Relaxed structures: Pnma Co2Si(001) on Fm-3m Au(110)

2 cells of Co2Si(001) on 3 of Au(110), with [100] along [1-1-2]; the film is strained by +5.0% and −2.7% in the plane and −0.2% along its normal. The learned potential PET-MAD placed the film on the substrate, for up to three pairs of terminations. DFT then relaxed up to 6 Å on each side of the interface, with the rest of the substrate held and the rest of the film rigid, and the same atoms of each slab alone.

The interface (24 Au, 32 Co and 16 Si atoms), relaxed in r2SCAN+rVV10:
72
Lattice="2.9074 4.1116 0 -5.8147 4.1116 0 0 0 38.4" pbc="T T F"
Au -1.448 2.052 6.942
Au -4.355 6.164 6.942
Au -1.448 6.164 6.942
Au -5.81 4.108 8.2
Au -2.903 4.108 8.2
Au 0.004 4.108 8.2
Au -1.45 2.054 9.784
Au -4.357 6.166 9.784
Au -1.45 6.166 9.784
Au -5.813 4.112 11.199
Au -2.906 4.112 11.199
Au 0.001 4.112 11.199
Au -1.462 2.057 12.635
Au -4.348 6.148 12.652
Au -1.458 6.19 12.697
Au -0.01 4.109 14.024
Au -5.792 4.116 14.143
Au -2.905 4.12 14.154
Au -1.475 2.044 15.487
Au -4.273 6.178 15.555
Au -1.503 6.196 15.72
Au 0.014 4.053 16.778
Au 0.006 0.264 17.072
Au -2.822 3.958 17.079
Co 1.147 5.306 18.677
Co -1.677 7.079 18.701
Si -0.193 3.225 19.001
Si -3.067 5.366 19.009
Co 0.513 1.127 19.666
Co -2.369 3.238 19.748
Co 1.949 3.191 20.042
Co -0.93 5.238 20.162
Si 1.243 5.24 20.922
Si -1.68 7.308 20.918
Co -0.297 3.033 21.239
Co -3.247 5.107 21.234
Co 0.174 0.659 22.109
Co -2.738 2.715 22.107
Si 1.523 2.565 22.404
Si -1.409 4.587 22.408
Co 0.774 4.601 23.16
Co -2.127 6.65 23.157
Co -0.677 2.542 23.642
Co -3.583 4.598 23.643
Si 0.05 0.482 24.379
Si -2.858 2.538 24.379
Co 1.621 2.709 24.684
Co -1.287 4.765 24.684
Co 1.143 5.11 25.584
Co -1.764 7.166 25.584
Si -0.191 3.226 25.89
Si -3.099 5.282 25.89
Co 0.543 1.18 26.618
Co -2.364 3.236 26.618
Co 1.998 3.24 27.086
Co -0.909 5.296 27.086
Si 1.248 5.264 27.859
Si -1.66 7.32 27.859
Co -0.325 3.043 28.162
Co -3.232 5.098 28.162
Co 0.168 0.655 29.007
Co -2.739 2.711 29.007
Si 1.542 2.597 29.278
Si -1.366 4.653 29.278
Co 0.791 4.622 30.157
Co -2.116 6.678 30.157
Co -0.684 2.534 30.539
Co -3.592 4.59 30.539
Si 0 0.419 31.279
Si -2.907 2.475 31.279
Co 1.537 2.591 31.46
Co -1.371 4.646 31.46

The strained slab of Pnma Co2Si(001) alone (32 Co and 16 Si atoms), relaxed in r2SCAN+rVV10:
48
Lattice="2.9074 4.1116 0 -5.8147 4.1116 0 0 0 25.92" pbc="T T F"
Co 1.17 5.156 6.583
Co -1.738 7.212 6.583
Si -0.208 3.208 6.768
Si -3.116 5.263 6.768
Co 0.509 1.139 7.556
Co -2.398 3.195 7.556
Co 1.934 3.153 7.872
Co -0.974 5.209 7.872
Si 1.207 5.209 8.775
Si -1.7 7.265 8.775
Co -0.33 3.036 9.057
Co -3.237 5.092 9.057
Co 0.173 0.662 9.935
Co -2.735 2.718 9.935
Si 1.51 2.554 10.217
Si -1.397 4.609 10.217
Co 0.77 4.591 10.991
Co -2.138 6.646 10.991
Co -0.681 2.539 11.468
Co -3.589 4.594 11.468
Si 0.041 0.474 12.205
Si -2.866 2.53 12.205
Co 1.612 2.702 12.51
Co -1.295 4.758 12.51
Co 1.134 5.102 13.41
Co -1.773 7.158 13.41
Si -0.2 3.219 13.716
Si -3.107 5.275 13.716
Co 0.535 1.173 14.444
Co -2.373 3.229 14.444
Co 1.99 3.233 14.912
Co -0.918 5.288 14.912
Si 1.239 5.256 15.685
Si -1.668 7.312 15.685
Co -0.333 3.035 15.988
Co -3.24 5.091 15.988
Co 0.16 0.647 16.833
Co -2.748 2.703 16.833
Si 1.533 2.59 17.104
Si -1.374 4.646 17.104
Co 0.783 4.615 17.983
Co -2.125 6.67 17.983
Co -0.693 2.526 18.365
Co -3.6 4.582 18.365
Si -0.008 0.412 19.105
Si -2.916 2.468 19.105
Co 1.528 2.583 19.286
Co -1.379 4.639 19.286
